Relaxed structures: I41/amd Mo2N(001) on Ccce AuSn4(010)

5 cells of Mo2N(001) on 2 of AuSn4(010), with [120] along [101]; the film is strained by −2.9% and −3.2% in the plane and +5.8% along its normal. The learned potential PET-MAD placed the film on the substrate, for up to three pairs of terminations. DFT then relaxed up to 6 Å on each side of the interface, with the rest of the substrate held and the rest of the film rigid, and the same atoms of each slab alone.

The interface (8 Au, 60 Mo, 30 N and 32 Sn atoms), relaxed in r2SCAN+rVV10:
130
Lattice="6.5157 6.5326 0 -6.5157 6.5326 0 0 0 35.84" pbc="T T F"
Au -0.003 6.525 6.679
Au -0.003 13.058 6.679
Sn 1.808 1.851 7.12
Sn -4.662 4.696 7.06
Sn -1.818 4.671 7.125
Sn 1.854 4.696 7.06
Sn -1.86 8.356 7.065
Sn 1.807 8.383 7.12
Sn 4.655 8.356 7.065
Sn -1.818 11.204 7.125
Sn 1.076 1.083 9.925
Sn -1.073 5.458 9.927
Sn 5.443 5.458 9.927
Sn 1.076 7.616 9.925
Sn -2.182 2.194 9.956
Sn -4.335 4.349 9.957
Sn 2.18 4.349 9.957
Sn -2.182 8.726 9.956
Au 0 3.266 11.479
Au -3.258 6.533 11.479
Au 3.258 6.533 11.479
Au 0 9.799 11.479
Sn -4.358 8.681 13.049
Sn -2.156 10.871 13.033
Sn -1.032 1.055 13.065
Sn 1.112 5.438 13.093
Sn -1.155 7.679 13.069
Sn -5.188 5.202 13.219
Sn 2.002 8.501 13.227
Sn -1.989 4.487 13.34
Au 4.042 8.827 15.116
Sn -4.098 7.212 15.725
Sn 1.545 4.178 15.853
Sn -1.392 11.636 15.892
Sn -0.394 8.048 16.002
Sn -1.461 5.167 16.646
Sn -0.265 1.554 16.737
Sn 2.615 6.928 16.717
Sn 1.438 10.607 16.663
Au -2.712 9.362 16.921
N -2.667 2.802 18.81
N 1.249 4.098 18.796
N 5.156 5.405 18.829
N -3.972 6.718 18.771
N -0.06 8.008 18.794
Mo -3.314 4.766 18.938
Mo -2.013 7.365 18.95
Mo 1.892 2.133 18.961
Mo -0.705 3.446 18.976
Mo 3.2 4.769 18.971
Mo -5.924 6.056 18.966
Mo 0.606 6.055 18.962
Mo 4.497 7.371 18.973
Mo 1.888 8.687 18.961
Mo -0.714 9.971 18.956
Mo -0.053 1.476 20.748
Mo -1.361 5.414 20.739
Mo -2.661 9.32 20.739
Mo 1.244 10.648 20.738
Mo 2.539 6.713 20.751
Mo -2.668 2.793 20.883
Mo 1.248 4.109 20.883
Mo 5.15 5.413 20.904
Mo -3.964 6.714 20.866
Mo -0.065 8.028 20.877
N 1.898 2.146 21.076
N -3.315 4.757 21.082
N 0.587 6.067 21.085
N 4.499 7.372 21.097
N -0.709 9.985 21.079
N -0.059 1.492 22.886
N -1.361 5.408 22.885
N 2.543 6.717 22.888
N -2.664 9.329 22.883
N 1.246 10.636 22.882
Mo -0.702 3.451 23.087
Mo 3.202 4.757 23.083
Mo -5.916 6.062 23.081
Mo -2.01 7.369 23.078
Mo 1.896 8.678 23.084
Mo 1.896 2.145 23.211
Mo -3.315 4.759 23.212
Mo 0.589 6.067 23.216
Mo 4.503 7.364 23.219
Mo -0.711 9.989 23.213
Mo -0.064 1.482 25.033
Mo -2.663 2.8 24.962
Mo 1.246 4.107 24.962
Mo -1.367 5.402 25.033
Mo 5.155 5.413 24.962
Mo -3.967 6.72 24.962
Mo 2.542 6.708 25.033
Mo -0.057 8.026 24.962
Mo -2.67 9.321 25.033
Mo 1.239 10.628 25.033
N -0.705 3.442 25.227
N 3.204 4.748 25.227
N -5.918 6.055 25.227
N -2.008 7.362 25.227
N 1.901 8.668 25.227
N -2.653 2.785 27.093
N 1.256 4.091 27.093
N 5.165 5.398 27.093
N -3.957 6.704 27.093
N -0.047 8.011 27.093
Mo 1.916 2.14 27.232
Mo -3.297 4.753 27.232
Mo 0.613 6.059 27.232
Mo 4.522 7.366 27.232
Mo -0.69 9.979 27.232
Mo -0.71 3.454 27.365
Mo 3.199 4.761 27.365
Mo -5.923 6.067 27.365
Mo -2.013 7.374 27.365
Mo 1.896 8.68 27.365
Mo -0.031 1.471 29.118
Mo -2.712 2.794 29.126
Mo 1.198 4.1 29.126
Mo -1.334 5.391 29.118
Mo 5.107 5.407 29.126
Mo -4.015 6.713 29.126
Mo 2.576 6.697 29.118
Mo -0.105 8.02 29.126
Mo -2.637 9.311 29.118
Mo 1.272 10.617 29.118
N 1.924 2.166 29.48
N -3.289 4.779 29.48
N 0.621 6.086 29.48
N 4.53 7.392 29.48
N -0.682 10.005 29.48

The strained slab of I41/amd Mo2N(001) alone (60 Mo and 30 N atoms), relaxed in r2SCAN+rVV10:
90
Lattice="6.5157 6.5326 0 -6.5157 6.5326 0 0 0 24" pbc="T T F"
N -2.486 2.75 6.571
N 1.423 4.057 6.572
N 5.333 5.363 6.572
N -3.789 6.67 6.572
N 0.12 7.976 6.572
Mo 2.076 2.097 6.912
Mo -3.136 4.71 6.912
Mo 0.773 6.017 6.912
Mo 4.682 7.323 6.912
Mo -0.53 9.936 6.912
Mo -0.53 3.401 6.974
Mo 3.38 4.707 6.974
Mo -5.742 6.014 6.974
Mo -1.833 7.321 6.974
Mo 2.077 8.627 6.974
Mo 0.122 1.44 8.646
Mo -1.181 5.36 8.646
Mo 2.729 6.666 8.646
Mo -2.484 9.279 8.646
Mo 1.425 10.586 8.646
Mo -2.483 2.75 8.798
Mo 1.426 4.057 8.798
Mo 5.336 5.363 8.798
Mo -3.786 6.67 8.799
Mo 0.123 7.976 8.798
N 2.076 2.096 8.976
N -3.137 4.709 8.976
N 0.773 6.016 8.976
N 4.682 7.322 8.976
N -0.53 9.935 8.976
N 0.121 1.441 10.816
N -1.182 5.36 10.816
N 2.728 6.667 10.816
N -2.485 9.28 10.816
N 1.425 10.586 10.816
Mo -0.527 3.401 11.012
Mo 3.383 4.708 11.012
Mo -5.739 6.014 11.012
Mo -1.83 7.321 11.012
Mo 2.079 8.627 11.012
Mo 2.076 2.094 11.144
Mo -3.136 4.707 11.144
Mo 0.773 6.014 11.144
Mo 4.683 7.32 11.144
Mo -0.53 9.933 11.144
Mo -2.483 2.752 12.89
Mo 1.426 4.058 12.89
Mo 5.336 5.365 12.89
Mo -3.786 6.671 12.89
Mo 0.123 7.978 12.89
Mo 0.116 1.434 12.96
Mo -1.187 5.353 12.96
Mo 2.723 6.66 12.96
Mo -2.49 9.273 12.96
Mo 1.419 10.579 12.96
N -0.525 3.394 13.155
N 3.385 4.7 13.155
N -5.737 6.007 13.155
N -1.828 7.313 13.155
N 2.082 8.62 13.155
N -2.473 2.736 15.021
N 1.436 4.043 15.021
N -3.776 6.656 15.021
N 0.133 7.962 15.021
N -1.17 11.882 15.021
Mo -3.116 4.705 15.16
Mo 0.793 6.011 15.16
Mo 4.702 7.317 15.16
Mo -4.42 8.624 15.16
Mo -0.51 9.931 15.16
Mo -0.53 3.406 15.293
Mo 3.379 4.712 15.293
Mo -5.743 6.019 15.293
Mo -1.833 7.325 15.293
Mo 2.076 8.632 15.293
Mo 0.149 1.423 17.046
Mo -1.154 5.343 17.046
Mo 2.756 6.649 17.046
Mo -2.457 9.262 17.046
Mo 1.453 10.569 17.046
Mo -2.531 2.745 17.053
Mo 1.378 4.052 17.053
Mo 5.287 5.358 17.053
Mo -3.835 6.665 17.053
Mo 0.075 7.971 17.053
N 2.104 2.118 17.408
N -3.108 4.731 17.408
N 0.801 6.037 17.408
N 4.71 7.344 17.408
N -0.502 9.957 17.408
